Relaxed surfaces of Mg2PtO4 (P4322)

Miller indices refer to the conventional cell with roughly a = 6.0 Å, c = 8.5 Å. A slab's termination, or an adsorbate's site, needn't be the most stable one. Unless it was free, the lattice is the bulk crystal's, which may come from another functional.

A (110) slab (24 Mg, 48 O and 12 Pt atoms), relaxed in r2SCAN+rVV10:
84
Lattice="8.4977 0 0 0 8.5122 0 0 0 27.0666" pbc="T T F"
O 1.015 2.155 8.045
O 7.483 8.394 8.045
O 3.053 4.071 8.152
O 5.445 6.477 8.151
O 3.141 0.102 8.308
O 5.357 1.934 8.307
Mg 3.216 2.136 8.259
Pt 1.095 4.169 8.326
Pt 7.403 6.379 8.326
Mg 5.282 8.412 8.259
Mg 1.056 0.007 8.385
Mg 7.442 2.03 8.386
O 7.555 4.311 8.38
O 0.943 6.237 8.38
Mg 4.249 5.274 9.121
O 5.233 0.083 10.298
O 3.265 1.953 10.298
Pt 5.308 2.1 10.332
O 0.989 4.276 10.277
O 7.509 6.272 10.277
Pt 3.19 8.448 10.332
O 7.293 2.207 10.353
O 5.332 4.128 10.448
Mg 7.415 4.238 10.417
Mg 1.083 6.31 10.417
O 3.167 6.42 10.448
O 1.205 8.341 10.353
Mg 2.134 3.117 11.418
Mg 6.364 7.431 11.418
Mg 7.485 2.081 12.378
O 5.373 2.215 12.371
O 7.332 4.172 12.434
O 1.166 6.375 12.434
O 3.125 8.332 12.371
Mg 1.013 8.467 12.378
Pt 5.322 4.225 12.5
Pt 3.175 6.323 12.5
O 7.476 0.025 12.563
O 1.022 2.011 12.563
O 3.281 4.306 12.571
O 5.217 6.241 12.571
Mg 4.249 1.018 13.509
Mg 0 5.274 13.557
O 0.968 0.05 14.495
O 7.53 1.985 14.495
O 5.27 4.281 14.503
O 3.227 6.267 14.503
Pt 1.073 2.067 14.567
O 3.083 2.119 14.632
O 5.415 8.428 14.632
Pt 7.424 8.481 14.567
O 1.124 4.076 14.695
Mg 3.236 4.211 14.688
Mg 5.261 6.337 14.688
O 7.374 6.471 14.696
Mg 6.383 3.175 15.649
Mg 2.115 7.373 15.649
Mg 3.166 2.054 16.65
O 1.082 2.164 16.619
O 7.415 8.384 16.619
Mg 5.332 8.494 16.65
O 3.043 4.085 16.713
Pt 1.059 4.192 16.735
Pt 7.438 6.356 16.735
O 5.454 6.463 16.713
O 3.26 0.02 16.79
O 5.238 2.015 16.79
O 7.514 4.339 16.768
O 0.984 6.209 16.768
Mg 0 1.018 17.946
O 5.192 0.055 18.686
O 3.305 1.981 18.686
Pt 5.344 2.123 18.741
Mg 3.193 4.263 18.681
Mg 5.305 6.286 18.681
Pt 3.154 8.425 18.74
Mg 7.465 4.156 18.808
O 1.108 4.358 18.759
O 7.389 6.19 18.759
Mg 1.033 6.392 18.808
O 7.302 2.221 18.915
O 1.196 8.327 18.915
O 5.263 4.138 19.021
O 3.234 6.411 19.021

A (110) slab (24 Mg, 48 O and 12 Pt atoms), relaxed in r2SCAN+rVV10 with the first 28 atoms held:
84
Lattice="8.4977 0 0 0 8.5122 0 0 0 26.1092" pbc="T T F"
O 5.393 2.238 11.409
O 3.105 8.402 11.409
Mg 1.014 0 11.465
Mg 7.484 2.128 11.465
O 7.343 4.192 11.479
Pt 5.338 4.256 11.541
O 1.155 6.448 11.479
Pt 3.16 6.384 11.541
O 7.47 0.064 11.607
O 1.028 2.064 11.607
O 3.291 4.366 11.595
O 5.206 6.274 11.595
Mg 4.249 1.064 12.561
Mg 0 5.32 12.591
O 5.277 4.32 13.545
O 3.221 6.32 13.545
Pt 7.409 0 13.611
O 0.957 0.11 13.556
O 7.54 2.018 13.556
Pt 1.089 2.128 13.611
O 3.094 2.192 13.673
O 1.144 4.146 13.743
Mg 3.235 4.256 13.687
Mg 5.262 6.384 13.687
O 7.354 6.494 13.743
O 5.404 8.448 13.673
Mg 6.388 3.192 14.7
Mg 2.11 7.448 14.7
O 1.182 2.293 7.215
O 7.316 8.347 7.215
Mg 3.168 2.157 7.271
O 3.042 4.138 7.288
O 5.455 6.503 7.288
Mg 5.33 8.484 7.271
O 3.3 0.134 7.404
O 5.198 1.994 7.404
Pt 1.096 4.223 7.425
O 7.604 4.427 7.381
O 0.893 6.213 7.381
Pt 7.402 6.418 7.425
Mg 0 1.064 8.16
Mg 4.249 5.32 8.206
Pt 3.164 0.011 9.348
Pt 5.334 2.117 9.348
O 5.201 0.111 9.35
O 3.296 2.017 9.35
O 7.341 2.158 9.431
Mg 7.438 4.196 9.401
O 1.004 4.359 9.371
O 7.494 6.281 9.371
Mg 1.059 6.444 9.401
O 1.157 8.482 9.431
O 5.369 4.149 9.508
O 3.129 6.491 9.508
Mg 2.158 3.175 10.445
Mg 6.34 7.465 10.445
Mg 5.313 0.127 15.693
Mg 3.185 2.001 15.693
O 1.084 2.213 15.685
O 7.413 8.427 15.685
O 3.3 0.007 15.762
O 5.197 2.121 15.762
O 3.013 4.066 15.824
Pt 1.038 4.227 15.787
O 7.517 4.392 15.809
O 0.98 6.249 15.809
Pt 7.459 6.413 15.787
O 5.484 6.574 15.824
Mg 4.249 5.32 16.435
Mg 0 1.064 17.03
O 5.248 0.145 17.815
O 3.25 1.983 17.815
Mg 7.402 4.201 17.836
O 1.05 4.387 17.839
O 7.448 6.253 17.839
Mg 1.095 6.439 17.836
Pt 5.32 2.18 17.898
O 5.125 4.263 17.924
O 3.373 6.377 17.924
Pt 3.177 8.461 17.898
O 7.3 2.286 17.987
O 1.198 8.355 17.987
Mg 2.95 3.869 18.079
Mg 5.548 6.771 18.079

A (001) slab (32 Mg, 64 O and 16 Pt atoms), relaxed in r2SCAN+rVV10:
112
Lattice="8.4977 0 0 0 8.4977 0 0 0 31.3443" pbc="T T F"
Mg 5.055 1.328 7.957
O 0.85 3.003 8.089
O 5.184 7.566 8.09
O 7.247 1.146 8.163
O 3.285 5.474 8.186
Mg 0.889 1.027 8.292
O 3.08 0.999 8.31
Pt 7.401 3.15 8.297
O 5.357 3.258 8.265
Mg 5.267 5.407 8.279
Pt 3.141 7.416 8.279
O 1.171 7.546 8.324
O 7.324 5.169 8.398
Mg 2.03 4.236 9.079
Mg 6.502 8.246 9.341
O 7.242 3.288 10.242
O 3.127 7.611 10.228
O 1.117 1.022 10.339
Pt 3.12 1.139 10.335
Mg 5.153 3.311 10.319
O 5.399 5.327 10.317
Mg 1.026 7.438 10.33
O 5.192 1.158 10.361
O 3.137 3.134 10.4
Pt 7.407 5.309 10.392
O 0.96 5.338 10.474
O 7.543 7.273 10.541
Mg 8.491 2.167 11.425
Mg 4.241 6.406 11.434
Pt 5.338 1.109 12.431
O 3.293 1.177 12.357
O 5.27 3.114 12.376
O 7.568 5.386 12.436
O 1.084 7.341 12.418
O 7.34 1.039 12.53
Mg 3.214 3.256 12.468
Pt 1.106 5.338 12.492
Mg 7.528 7.48 12.535
O 1.131 3.298 12.608
O 3.112 5.288 12.553
O 5.404 7.563 12.575
Mg 2.148 0.034 13.542
Mg 6.374 4.257 13.549
O 5.385 0.988 14.447
O 3.09 3.239 14.54
O 1.154 5.226 14.519
Mg 7.478 1.046 14.601
Pt 1.085 3.18 14.62
Mg 3.241 5.28 14.613
Pt 5.341 7.436 14.595
O 7.349 7.503 14.568
O 1.018 1.174 14.668
O 7.535 3.13 14.731
O 5.286 5.434 14.682
O 3.298 7.376 14.704
Mg 4.246 2.124 15.66
Mg 0.003 6.373 15.684
O 0.95 3.127 16.64
O 5.212 7.379 16.613
Mg 1.008 1.032 16.732
O 7.46 1.185 16.662
Pt 7.405 3.187 16.749
Mg 5.269 5.295 16.743
O 3.231 5.423 16.677
Pt 3.164 7.429 16.724
O 3.094 0.977 16.826
O 5.398 3.255 16.776
O 1.159 7.487 16.804
O 7.361 5.237 16.897
Mg 6.373 0.008 17.796
Mg 2.101 4.283 17.802
O 3.117 7.547 18.737
O 1.137 1.039 18.791
Mg 5.219 3.231 18.809
O 7.342 3.314 18.769
O 5.407 5.287 18.815
Pt 3.143 1.09 18.852
O 5.178 1.137 18.908
O 3.165 3.092 18.926
Pt 7.409 5.358 18.913
Mg 1.035 7.505 18.876
O 0.956 5.426 18.987
O 7.477 7.363 18.968
Mg 0.008 2.158 19.91
Mg 4.255 6.416 19.919
O 5.203 3.024 20.803
O 3.289 1.089 20.87
O 1.112 7.383 20.945
Pt 5.34 1.06 20.953
O 7.347 1.078 21.027
Mg 3.223 3.189 21.014
O 3.132 5.27 21.005
Pt 1.129 5.388 21.009
O 7.554 5.407 20.983
Mg 7.593 7.56 21.026
O 1.122 3.362 21.116
O 5.504 7.537 21.102
Mg 6.244 3.997 22.003
Mg 2.219 8.484 22.266
O 5.423 0.92 22.947
O 3.078 3.297 23.02
O 1.169 5.248 23.034
Pt 5.345 7.399 23.047
Mg 7.479 1.158 23.066
Pt 1.108 3.167 23.065
Mg 3.359 5.276 23.052
O 7.39 7.507 23.079
O 0.964 1.225 23.158
O 5.5 5.395 23.182
O 7.562 3.317 23.255
O 3.399 7.252 23.256
Mg 7.692 5.577 23.388

A (210) slab (32 Mg, 64 O and 16 Pt atoms), relaxed in r2SCAN+rVV10:
112
Lattice="8.5122 0 0 0 13.4361 0 0 0 25.1921" pbc="T T F"
O 4.201 0.691 7.281
O 0.263 0.824 7.385
Mg 2.229 0.872 7.453
O 6.122 10.58 7.644
O 2.312 2.835 7.796
O 2.416 9.594 7.898
Mg 5.483 12.516 7.877
Pt 4.32 2.569 8.005
Mg 4.45 9.702 7.98
Mg 0.023 2.686 8.087
O 6.367 2.732 8.109
O 8.472 4.734 8.383
O 0.162 11.571 8.522
Pt 2.093 11.404 8.61
O 4.41 4.495 8.684
Mg 2.159 4.634 8.746
Pt 6.458 4.694 8.68
O 4.068 11.498 8.802
Mg 7.392 10.166 9.045
O 6.521 6.616 9.115
Pt 8.51 0.025 9.197
Mg 8.488 6.675 9.224
O 1.993 13.375 9.223
O 6.486 0.004 9.349
O 2.038 6.596 9.301
Mg 2.188 8.623 9.663
O 4.293 8.861 9.825
O 8.413 1.896 9.893
O 4.363 2.1 9.902
O 0.071 8.667 9.854
Mg 6.397 1.968 10.005
O 6.351 4.005 10.509
Mg 5.364 7.369 10.508
O 2.293 10.716 10.477
Mg 3.211 0.628 10.609
Pt 4.29 10.723 10.643
Mg 4.32 4.012 10.694
O 2.298 4.176 10.667
O 6.296 10.805 10.724
O 0.162 6.178 11.198
O 8.388 12.86 11.168
Pt 2.184 6.071 11.256
Pt 6.393 12.763 11.296
O 4.211 5.968 11.408
O 4.373 12.621 11.373
O 2.06 8.07 11.74
Mg 0.045 1.436 11.834
Pt 0.038 8.111 11.823
O 6.449 1.259 11.882
Mg 1.056 11.456 11.892
O 2.101 1.364 12.02
Mg 7.52 4.741 11.955
O 6.541 8.047 12.002
Mg 2.161 3.356 12.512
O 0.131 3.331 12.639
O 4.237 3.459 12.637
O 8.493 9.977 12.555
O 4.387 10.105 12.553
Mg 6.417 10.08 12.68
O 2.285 5.389 13.19
Mg 3.263 8.696 13.237
O 6.357 12.072 13.172
Mg 5.312 1.98 13.301
O 2.193 12.178 13.31
Pt 4.294 5.325 13.369
Mg 4.301 12.001 13.358
O 6.316 5.366 13.452
O 0.117 0.815 13.819
O 8.467 7.468 13.784
Pt 2.137 0.673 13.896
Pt 6.441 7.365 13.936
O 4.132 0.576 14.024
O 4.418 7.258 13.994
O 2.04 2.631 14.468
Pt 0.034 2.713 14.549
O 6.554 9.26 14.525
Mg 0.064 9.424 14.498
Mg 7.468 12.809 14.584
O 6.549 2.72 14.715
Mg 1.108 6.067 14.685
O 2.095 9.431 14.683
Mg 2.141 11.468 15.187
O 4.327 4.769 15.338
O 0.107 11.336 15.29
O 4.157 11.54 15.299
O 0.036 4.575 15.367
Mg 6.444 4.813 15.529
O 2.23 13.432 15.843
O 6.294 6.84 15.891
O 6.249 0.062 15.969
Mg 4.232 6.762 15.968
Pt 4.253 13.411 15.995
Mg 3.136 3.27 16.147
O 2.265 6.82 16.077
O 8.324 1.938 16.39
Mg 6.415 8.802 16.446
Pt 2.202 8.743 16.512
O 0.154 8.941 16.508
Pt 6.349 2.032 16.582
O 4.418 1.865 16.67
O 4.215 8.703 16.809
O 2.111 10.704 17.083
Mg 4.279 10.75 17.105
Mg 0.193 3.734 17.212
Pt 0.063 10.867 17.187
Mg 1.227 0.92 17.315
O 6.672 3.842 17.294
O 6.568 10.601 17.396
O 1.866 2.856 17.548
Mg 6.485 12.564 17.739
O 4.519 12.612 17.807
O 8.458 12.745 17.911
